Relaxed structures: amorphous Lu0.7Al0.3O0.91N0.39 on 4H-SiC

The learned potential PET-MAD made the insulator by melting and quenching. DFT then relaxed each cell, the stacks only partly.

A periodic stack with two interfaces, and hydrogen caps where the channel is cut (Al13C120H24Lu31N20O48Si120), relaxed in r2SCAN:
376
Lattice="9.2284 5.328 0 -9.2284 5.328 0 0 0 45.2445" pbc="T T T"
Si -1.522 2.682 0.01
Si 1.531 8.001 0.021
Si 1.544 2.673 0.052
Si -6.157 5.275 0.12
Si -3.057 5.284 0.062
Si 4.618 7.975 0.057
C 0.009 1.775 0.591
C 4.627 4.416 0.553
C 1.56 4.457 0.569
C -6.138 7.091 0.621
C -3.079 7.077 0.642
C 0 7.1 0.628
C 3.082 7.093 0.627
C 6.17 7.092 0.603
C -1.508 9.773 0.625
C -4.603 4.416 0.654
C -1.517 4.435 0.652
C 1.531 9.763 0.67
Si -0.002 1.772 2.502
Si -4.611 4.432 2.54
Si -1.531 4.441 2.524
Si 1.543 4.449 2.489
Si 4.615 4.433 2.477
Si -6.146 7.106 2.525
Si -3.078 7.103 2.519
Si -0.001 7.102 2.505
Si 3.076 7.095 2.511
Si 6.157 7.097 2.502
Si -1.53 9.77 2.497
Si 1.529 9.764 2.531
C -1.538 0.888 3.142
C 1.538 0.888 3.142
C -6.152 3.552 3.142
C -3.076 3.552 3.142
C 0 3.552 3.142
C 3.076 3.552 3.142
C 6.152 3.552 3.142
C -4.614 6.216 3.142
C -1.538 6.216 3.142
C 1.538 6.216 3.142
C 4.614 6.216 3.142
C 0 8.88 3.142
Si -1.538 0.888 5.036
Si 1.538 0.888 5.036
Si -6.152 3.552 5.036
Si -3.076 3.552 5.036
Si 0 3.552 5.036
Si 3.076 3.552 5.036
Si 6.152 3.552 5.036
Si -4.614 6.216 5.036
Si -1.538 6.216 5.036
Si 1.538 6.216 5.036
Si 4.614 6.216 5.036
Si 0 8.88 5.036
C -3.076 1.776 5.666
C 0 1.776 5.666
C 3.076 1.776 5.666
C -7.69 4.44 5.666
C -4.614 4.44 5.666
C -1.538 4.44 5.666
C 1.538 4.44 5.666
C 4.614 4.44 5.666
C 7.69 4.44 5.666
C -3.076 7.104 5.666
C 0 7.104 5.666
C 3.076 7.104 5.666
Si -3.076 1.776 7.554
Si 0 1.776 7.554
Si 3.076 1.776 7.554
Si -7.69 4.44 7.554
Si -4.614 4.44 7.554
Si -1.538 4.44 7.554
Si 1.538 4.44 7.554
Si 4.614 4.44 7.554
Si 7.69 4.44 7.554
Si -3.076 7.104 7.554
Si 0 7.104 7.554
Si 3.076 7.104 7.554
C 0 0 8.178
C -4.614 2.664 8.178
C -1.538 2.664 8.178
C 1.538 2.664 8.178
C 4.614 2.664 8.178
C -6.152 5.328 8.178
C -3.076 5.328 8.178
C 0 5.328 8.178
C 3.076 5.328 8.178
C 6.152 5.328 8.178
C -1.538 7.992 8.178
C 1.538 7.992 8.178
Si 0 0 10.071
Si -4.614 2.664 10.071
Si -1.538 2.664 10.071
Si 1.538 2.664 10.071
Si 4.614 2.664 10.071
Si -6.152 5.328 10.071
Si -3.076 5.328 10.071
Si 0 5.328 10.071
Si 3.076 5.328 10.071
Si 6.152 5.328 10.071
Si -1.538 7.992 10.071
Si 1.538 7.992 10.071
C -3.076 1.776 10.702
C 0 1.776 10.702
C 3.076 1.776 10.702
C -7.69 4.44 10.702
C -4.614 4.44 10.702
C -1.538 4.44 10.702
C 1.538 4.44 10.702
C 4.614 4.44 10.702
C 7.69 4.44 10.702
C -3.076 7.104 10.702
C 0 7.104 10.702
C 3.076 7.104 10.702
H -3.076 1.776 11.772
H 0 1.776 11.772
H 3.076 1.776 11.772
H -7.69 4.44 11.772
H -4.614 4.44 11.772
H -1.538 4.44 11.772
H 1.538 4.44 11.772
H 4.614 4.44 11.772
H 7.69 4.44 11.772
H -3.076 7.104 11.772
H 0 7.104 11.772
H 3.076 7.104 11.772
H -3.076 1.776 15.632
H 0 1.776 15.632
H 3.076 1.776 15.632
H -7.69 4.44 15.632
H -4.614 4.44 15.632
H -1.538 4.44 15.632
H 1.538 4.44 15.632
H 4.614 4.44 15.632
H 7.69 4.44 15.632
H -3.076 7.104 15.632
H 0 7.104 15.632
H 3.076 7.104 15.632
C -3.076 1.776 16.702
C 0 1.776 16.702
C 3.076 1.776 16.702
C -7.69 4.44 16.702
C -4.614 4.44 16.702
C -1.538 4.44 16.702
C 1.538 4.44 16.702
C 4.614 4.44 16.702
C 7.69 4.44 16.702
C -3.076 7.104 16.702
C 0 7.104 16.702
C 3.076 7.104 16.702
Si 0 0 17.333
Si -4.614 2.664 17.333
Si -1.538 2.664 17.333
Si 1.538 2.664 17.333
Si 4.614 2.664 17.333
Si -6.152 5.328 17.333
Si -3.076 5.328 17.333
Si 0 5.328 17.333
Si 3.076 5.328 17.333
Si 6.152 5.328 17.333
Si -1.538 7.992 17.333
Si 1.538 7.992 17.333
C 0 0 19.227
C -4.614 2.664 19.227
C -1.538 2.664 19.227
C 1.538 2.664 19.227
C 4.614 2.664 19.227
C -6.152 5.328 19.227
C -3.076 5.328 19.227
C 0 5.328 19.227
C 3.076 5.328 19.227
C 6.152 5.328 19.227
C -1.538 7.992 19.227
C 1.538 7.992 19.227
Si -3.076 1.776 19.85
Si 0 1.776 19.85
Si 3.076 1.776 19.85
Si -7.69 4.44 19.85
Si -4.614 4.44 19.85
Si -1.538 4.44 19.85
Si 1.538 4.44 19.85
Si 4.614 4.44 19.85
Si 7.69 4.44 19.85
Si -3.076 7.104 19.85
Si 0 7.104 19.85
Si 3.076 7.104 19.85
C -3.076 1.776 21.738
C 0 1.776 21.738
C 3.076 1.776 21.738
C -7.69 4.44 21.738
C -4.614 4.44 21.738
C -1.538 4.44 21.738
C 1.538 4.44 21.738
C 4.614 4.44 21.738
C 7.69 4.44 21.738
C -3.076 7.104 21.738
C 0 7.104 21.738
C 3.076 7.104 21.738
Si -1.538 0.888 22.369
Si 1.538 0.888 22.369
Si -6.152 3.552 22.369
Si -3.076 3.552 22.369
Si 0 3.552 22.369
Si 3.076 3.552 22.369
Si 6.152 3.552 22.369
Si -4.614 6.216 22.369
Si -1.538 6.216 22.369
Si 1.538 6.216 22.369
Si 4.614 6.216 22.369
Si 0 8.88 22.369
C -1.538 0.888 24.262
C 1.538 0.888 24.262
C -6.152 3.552 24.262
C -3.076 3.552 24.262
C 0 3.552 24.262
C 3.076 3.552 24.262
C 6.152 3.552 24.262
C -4.614 6.216 24.262
C -1.538 6.216 24.262
C 1.538 6.216 24.262
C 4.614 6.216 24.262
C 0 8.88 24.262
Si -0.007 1.791 24.867
Si 3.071 1.777 24.891
Si -4.602 4.445 24.903
Si -1.539 4.446 24.887
Si 1.545 4.436 24.918
Si 4.615 4.433 24.916
Si -3.075 7.109 24.906
Si -0.007 7.101 24.888
Si 3.08 7.099 24.902
Si 6.148 7.102 24.894
Si -1.547 9.758 24.873
Si 1.531 9.767 24.859
C -0.041 1.826 26.74
C -1.557 9.753 26.74
C 1.499 9.775 26.725
C 3.047 1.763 26.78
C 1.555 4.43 26.849
C 4.622 4.416 26.822
C -4.588 4.463 26.81
C -1.54 4.471 26.764
C -3.076 7.127 26.817
C -0.013 7.095 26.782
C 3.079 7.107 26.819
C 6.134 7.103 26.783
Si -0.058 0.047 27.255
Si 1.515 8.006 27.325
Si 1.505 2.625 27.416
Si -4.604 2.686 27.407
Si -1.596 2.715 27.389
Si -6.184 5.303 27.364
Si -0.002 5.32 27.413
Si 6.171 5.326 27.436
Si -4.646 7.942 27.442
Si -1.533 8.005 27.441
Si 3.122 5.314 27.504
Si -3.034 5.379 27.452
O -0.247 0.193 28.863
O -1.742 2.849 29.02
O -6.302 5.206 28.956
O 1.473 8.055 28.988
O 1.392 2.51 29.102
O -4.614 2.749 29.079
O 0.014 5.298 29.065
O 6.233 5.289 29.058
O -2.852 5.479 29.11
O -4.741 7.806 29.094
O -1.402 8.014 29.116
N 3.243 5.306 29.245
Lu 0.18 9.276 30.097
Lu 4.915 4.204 30.229
Lu 2.979 7.207 30.174
Lu -0.484 1.754 30.341
Lu 1.57 4.327 30.314
Lu -3.39 3.939 30.368
Lu -6.303 6.496 30.523
Lu -0.997 6.425 30.607
N -8.259 5.669 31.287
O 1.133 6.217 31.32
O -5.097 4.923 31.411
O 0.23 3.349 31.632
O 3.208 3.294 31.551
O -2.295 2.471 31.775
O 5.784 4.798 32.185
O -1.96 5.172 32.155
N -0.452 8.423 32.171
N 3.522 7.463 32.312
Al -1.163 3.638 32.581
Al -5.675 3.956 32.742
Al 0.501 10.108 32.743
Lu 5.496 6.746 32.906
Lu 1.383 7.195 33.201
Lu 3.15 3.839 33.603
Lu -2.198 9.034 33.56
N 1.991 9.471 33.8
O -4.394 4.223 33.946
N 8.587 5.213 34.183
N -1.048 3.44 34.419
O 1.536 5.328 34.466
O 4.948 3.728 34.623
Lu -2.64 5.052 34.696
O 1.868 2.658 34.774
O 6.244 6.626 34.872
Al -1.205 1.489 35.051
Al 0.615 3.883 35.104
Al 0.673 9.637 35.136
O -2.307 7.184 35.286
O 0.346 7.912 35.493
Lu -5.736 4.248 35.628
O 3.282 7.519 35.958
O -3.634 4.399 36.523
Al -1.12 7.709 36.517
O -7.662 4.856 36.567
O -5.358 6.491 36.606
Lu 5.107 6.737 36.628
N -0.477 1.448 36.7
Lu 5.289 3.115 36.65
Lu 1.522 6.345 36.722
Lu 1.776 1.858 36.815
O 0.825 4.077 36.892
N -1.759 9.129 37.552
N 4.479 4.886 37.701
Al -4.234 5.586 37.672
O -0.452 6.575 37.676
Lu 0.142 10.276 38.147
O -2.939 1.98 38.319
Lu -0.816 2.821 38.268
O -3.397 6.953 38.313
O 2.412 7.099 38.559
N 0.914 1.53 38.922
O -4.883 4.96 39.14
Lu 6.164 5.153 39.105
Lu -1.574 7.499 39.425
Lu 3.154 5.234 39.498
Lu -4.509 2.908 39.852
O 0.245 8.735 40.008
Al 1.687 7.656 40.08
Lu -4.449 6.825 40.311
O -3.275 8.74 40.307
Al 1.521 2.274 40.442
O 2.95 3.407 40.568
N 4.801 6.01 40.63
O 1.207 6.091 40.803
O -2.782 3.134 40.902
O 0.193 3.318 40.99
N -2.431 6.338 41.188
N 2.944 8.328 41.194
O -6.672 6.436 41.417
Lu -1.577 4.391 42.054
Lu 4.921 4.341 42.208
Lu -7.593 4.557 42.261
Lu 1.544 4.473 42.359
Lu -3.042 1.761 42.545
Lu -0.09 7.228 42.497
Al 3.087 7.314 42.782
Al -2.954 6.881 42.937
Al -6.196 6.951 43.066
N 3.195 5.49 43.355
N -4.594 7.719 43.366
N -0.043 5.325 43.458
N 6.236 5.255 43.478
O 1.733 2.662 43.618
O -1.572 2.795 43.606
O -9.057 5.32 43.552
N -1.679 7.947 43.568
O 4.563 7.963 43.623
N 1.59 8.061 43.555
O -6.182 5.325 43.699
O -3.036 5.256 43.651
Si 3.121 5.35 45.117
Si -0.01 5.337 45.187
Si 6.203 5.286 45.157
Si -4.578 7.956 45.205
Si -1.544 8.006 45.239
Si 0.016 10.644 45.17

A periodic stack with two interfaces, and hydrogen caps where the channel is cut (Al13C120H24Lu31N20O48Si120), relaxed in r2SCAN:
376
Lattice="9.2284 5.328 0 -9.2284 5.328 0 0 0 44.5981" pbc="T T T"
Si 1.539 2.651 0.033
Si -4.591 7.956 0.046
Si 3.094 5.279 0.078
Si 1.528 7.977 0.118
C -1.542 4.429 0.513
C 0.009 1.762 0.626
C -4.626 4.437 0.561
C 4.635 4.41 0.643
C -6.154 7.096 0.638
C -3.055 7.089 0.628
C 3.115 7.093 0.587
C 6.155 7.087 0.578
C -1.528 9.763 0.624
C 1.526 9.77 0.642
C 1.544 4.42 0.655
C 0.006 7.079 0.669
Si -0.001 1.77 2.519
Si -7.696 4.444 2.523
Si -4.616 4.437 2.483
Si -1.542 4.44 2.477
Si 1.537 4.437 2.529
Si 4.622 4.433 2.522
Si -6.153 7.101 2.521
Si -3.07 7.099 2.51
Si -0.004 7.097 2.526
Si 3.092 7.103 2.503
Si 6.15 7.102 2.487
Si -1.535 9.767 2.502
C -1.538 0.888 3.142
C 1.538 0.888 3.142
C -6.152 3.552 3.142
C -3.076 3.552 3.142
C 0 3.552 3.142
C 3.076 3.552 3.142
C 6.152 3.552 3.142
C -4.614 6.216 3.142
C -1.538 6.216 3.142
C 1.538 6.216 3.142
C 4.614 6.216 3.142
C 0 8.88 3.142
Si -1.538 0.888 5.036
Si 1.538 0.888 5.036
Si -6.152 3.552 5.036
Si -3.076 3.552 5.036
Si 0 3.552 5.036
Si 3.076 3.552 5.036
Si 6.152 3.552 5.036
Si -4.614 6.216 5.036
Si -1.538 6.216 5.036
Si 1.538 6.216 5.036
Si 4.614 6.216 5.036
Si 0 8.88 5.036
C -3.076 1.776 5.666
C 0 1.776 5.666
C 3.076 1.776 5.666
C -7.69 4.44 5.666
C -4.614 4.44 5.666
C -1.538 4.44 5.666
C 1.538 4.44 5.666
C 4.614 4.44 5.666
C 7.69 4.44 5.666
C -3.076 7.104 5.666
C 0 7.104 5.666
C 3.076 7.104 5.666
Si -3.076 1.776 7.554
Si 0 1.776 7.554
Si 3.076 1.776 7.554
Si -7.69 4.44 7.554
Si -4.614 4.44 7.554
Si -1.538 4.44 7.554
Si 1.538 4.44 7.554
Si 4.614 4.44 7.554
Si 7.69 4.44 7.554
Si -3.076 7.104 7.554
Si 0 7.104 7.554
Si 3.076 7.104 7.554
C 0 0 8.178
C -4.614 2.664 8.178
C -1.538 2.664 8.178
C 1.538 2.664 8.178
C 4.614 2.664 8.178
C -6.152 5.328 8.178
C -3.076 5.328 8.178
C 0 5.328 8.178
C 3.076 5.328 8.178
C 6.152 5.328 8.178
C -1.538 7.992 8.178
C 1.538 7.992 8.178
Si 0 0 10.071
Si -4.614 2.664 10.071
Si -1.538 2.664 10.071
Si 1.538 2.664 10.071
Si 4.614 2.664 10.071
Si -6.152 5.328 10.071
Si -3.076 5.328 10.071
Si 0 5.328 10.071
Si 3.076 5.328 10.071
Si 6.152 5.328 10.071
Si -1.538 7.992 10.071
Si 1.538 7.992 10.071
C -3.076 1.776 10.702
C 0 1.776 10.702
C 3.076 1.776 10.702
C -7.69 4.44 10.702
C -4.614 4.44 10.702
C -1.538 4.44 10.702
C 1.538 4.44 10.702
C 4.614 4.44 10.702
C 7.69 4.44 10.702
C -3.076 7.104 10.702
C 0 7.104 10.702
C 3.076 7.104 10.702
H -3.076 1.776 11.772
H 0 1.776 11.772
H 3.076 1.776 11.772
H -7.69 4.44 11.772
H -4.614 4.44 11.772
H -1.538 4.44 11.772
H 1.538 4.44 11.772
H 4.614 4.44 11.772
H 7.69 4.44 11.772
H -3.076 7.104 11.772
H 0 7.104 11.772
H 3.076 7.104 11.772
H -3.076 1.776 15.632
H 0 1.776 15.632
H 3.076 1.776 15.632
H -7.69 4.44 15.632
H -4.614 4.44 15.632
H -1.538 4.44 15.632
H 1.538 4.44 15.632
H 4.614 4.44 15.632
H 7.69 4.44 15.632
H -3.076 7.104 15.632
H 0 7.104 15.632
H 3.076 7.104 15.632
C -3.076 1.776 16.702
C 0 1.776 16.702
C 3.076 1.776 16.702
C -7.69 4.44 16.702
C -4.614 4.44 16.702
C -1.538 4.44 16.702
C 1.538 4.44 16.702
C 4.614 4.44 16.702
C 7.69 4.44 16.702
C -3.076 7.104 16.702
C 0 7.104 16.702
C 3.076 7.104 16.702
Si 0 0 17.333
Si -4.614 2.664 17.333
Si -1.538 2.664 17.333
Si 1.538 2.664 17.333
Si 4.614 2.664 17.333
Si -6.152 5.328 17.333
Si -3.076 5.328 17.333
Si 0 5.328 17.333
Si 3.076 5.328 17.333
Si 6.152 5.328 17.333
Si -1.538 7.992 17.333
Si 1.538 7.992 17.333
C 0 0 19.227
C -4.614 2.664 19.227
C -1.538 2.664 19.227
C 1.538 2.664 19.227
C 4.614 2.664 19.227
C -6.152 5.328 19.227
C -3.076 5.328 19.227
C 0 5.328 19.227
C 3.076 5.328 19.227
C 6.152 5.328 19.227
C -1.538 7.992 19.227
C 1.538 7.992 19.227
Si -3.076 1.776 19.85
Si 0 1.776 19.85
Si 3.076 1.776 19.85
Si -7.69 4.44 19.85
Si -4.614 4.44 19.85
Si -1.538 4.44 19.85
Si 1.538 4.44 19.85
Si 4.614 4.44 19.85
Si 7.69 4.44 19.85
Si -3.076 7.104 19.85
Si 0 7.104 19.85
Si 3.076 7.104 19.85
C -3.076 1.776 21.738
C 0 1.776 21.738
C 3.076 1.776 21.738
C -7.69 4.44 21.738
C -4.614 4.44 21.738
C -1.538 4.44 21.738
C 1.538 4.44 21.738
C 4.614 4.44 21.738
C 7.69 4.44 21.738
C -3.076 7.104 21.738
C 0 7.104 21.738
C 3.076 7.104 21.738
Si -1.538 0.888 22.369
Si 1.538 0.888 22.369
Si -6.152 3.552 22.369
Si -3.076 3.552 22.369
Si 0 3.552 22.369
Si 3.076 3.552 22.369
Si 6.152 3.552 22.369
Si -4.614 6.216 22.369
Si -1.538 6.216 22.369
Si 1.538 6.216 22.369
Si 4.614 6.216 22.369
Si 0 8.88 22.369
C -1.538 0.888 24.262
C 1.538 0.888 24.262
C -6.152 3.552 24.262
C -3.076 3.552 24.262
C 0 3.552 24.262
C 3.076 3.552 24.262
C 6.152 3.552 24.262
C -4.614 6.216 24.262
C -1.538 6.216 24.262
C 1.538 6.216 24.262
C 4.614 6.216 24.262
C 0 8.88 24.262
Si 0.002 1.787 24.849
Si 7.682 4.441 24.833
Si -3.08 1.785 24.901
Si 3.077 1.777 24.917
Si -7.679 4.433 24.876
Si -4.614 4.448 24.933
Si -1.547 4.443 24.892
Si 1.546 4.441 24.907
Si 4.616 4.439 24.915
Si -3.083 7.098 24.893
Si -0.009 7.103 24.891
Si 3.074 7.093 24.951
C 7.682 4.469 26.733
C -3.063 1.801 26.777
C 0.007 1.797 26.762
C 3.048 1.785 26.815
C 1.535 4.447 26.795
C 4.645 4.424 26.814
C -4.621 4.467 26.834
C -1.541 4.457 26.754
C -3.105 7.109 26.762
C -0.05 7.13 26.765
C 1.547 9.756 26.842
C 3.069 7.088 26.883
Si -0.001 0.017 27.029
Si -0.015 5.349 27.342
Si -1.524 2.707 27.441
Si 1.523 2.691 27.437
Si 6.169 5.372 27.386
Si -4.628 7.96 27.445
Si -1.612 8.029 27.375
Si -4.585 2.686 27.476
Si 3.097 5.252 27.536
Si -6.15 5.362 27.543
Si -3.051 5.355 27.45
Si 1.474 7.946 27.495
O -0.02 5.438 28.981
O 6.313 5.391 29.038
O -1.81 8.233 28.972
N -1.329 2.742 29.104
O 1.416 2.731 29.092
O -2.988 5.434 29.071
O -4.725 7.884 29.098
N -4.464 2.683 29.187
N 3.224 5.058 29.236
N 1.301 7.897 29.197
N -6.244 5.419 29.268
Lu 3.119 6.995 30.071
Lu 4.938 4.309 30.241
Lu -0.616 7.119 30.188
Lu -2.683 1.82 30.274
Lu -4.397 4.52 30.328
Lu 2.789 1.958 30.438
Lu -0.085 3.917 30.37
Lu 1.448 9.642 30.397
N 3.036 8.784 31.67
O -3.089 3.41 31.792
O -0.1 8.706 31.841
O 4.201 3.02 31.934
N -0.833 5.686 31.881
O -7.471 5.89 31.889
N 4.534 6.091 31.891
O -1.073 1.554 32.09
O 1.171 3.453 32.183
O -4.755 5.677 32.64
Al 3.491 7.439 32.796
Al -6.338 4.872 32.877
Lu 2.968 4.534 33.001
Lu -2.49 5.023 33.066
Al -0.137 2.705 33.16
O 2.033 6.507 33.199
Lu -0.023 10.449 33.177
Lu 6.269 6.893 33.299
Lu 0.023 7.083 33.337
Al -4.512 7.308 33.305
O -2.798 7.258 33.73
O 7.304 5.23 34.12
O 0.655 1.618 34.272
N -1.454 3.424 34.326
O -7.339 4.575 34.303
O 4.467 7.888 34.255
O 3.477 2.458 34.53
O 3.867 5.126 34.795
O -0.398 5.865 35.336
O -0.055 8.604 35.289
Al 1.916 2.068 35.389
Al 4.088 6.655 35.536
Al -0.307 4.083 35.733
Al 7.078 5.291 35.833
Lu -2.289 7.076 35.839
Lu -3.095 3.42 35.942
N -3.616 5.445 35.916
O 5.844 6.555 35.945
Al 0.946 9.978 36.025
N 1.337 3.523 36.386
Lu 4.28 3.767 36.394
O -7.255 6.023 36.504
O 2.859 7.293 36.544
O 6.408 3.833 36.566
Lu 0.765 7.143 36.72
O 8.559 5.58 36.809
O -1.272 3.539 37.226
Lu -5.309 5.392 37.246
O -5.293 7.461 37.64
O -1.219 7.309 37.719
O 1.253 9.148 37.704
O -4.259 3.336 37.945
N 3.82 5.105 38.028
Lu 0.013 1.855 38.359
Lu 1.862 4.343 38.359
Lu -1.266 9.429 38.482
O 0.835 6.124 38.747
Lu 3.467 7.291 38.676
Lu -2.449 3.925 38.955
Al -0.817 6.611 39.305
Al -7.351 4.495 39.352
Al -5.742 7.315 39.358
Al 4.901 4.714 39.482
N -5.783 5.485 39.505
O 6.583 5.223 39.559
N 1.74 2.688 39.809
O -8.888 5.381 39.758
N -1.342 2.579 40.19
N -2.055 5.614 40.19
O -0.993 8.136 40.156
N 4.673 3.077 40.271
O 4.296 6.142 40.449
N 2.371 8.414 40.399
Lu 0.334 1.684 41.467
Lu -5.135 4.598 41.531
Lu 6.239 6.657 41.471
Lu -2.902 7.429 41.516
Lu 3.169 3.46 41.838
Lu 0.155 8.887 41.792
Lu 2.959 7 41.941
Lu -1.43 4.468 41.956
N -4.524 2.705 42.671
O -3.194 5.397 42.833
O 0.019 0.057 42.909
O -1.452 2.489 42.901
O 0.16 5.287 42.933
O 6.153 5.258 42.938
O -6.296 5.399 42.944
N -1.42 7.99 42.88
O 1.534 2.637 42.967
O 3.089 5.166 43.026
O -4.586 7.873 43
O 1.508 7.982 43.091
Si -4.567 2.672 44.442
Si -3.114 5.353 44.548
Si -1.506 7.985 44.547
Si -1.523 2.602 44.582
Si -6.19 5.335 44.581
Si 0.056 5.339 44.569
Si 6.166 5.285 44.561
Si -0.009 10.648 44.586
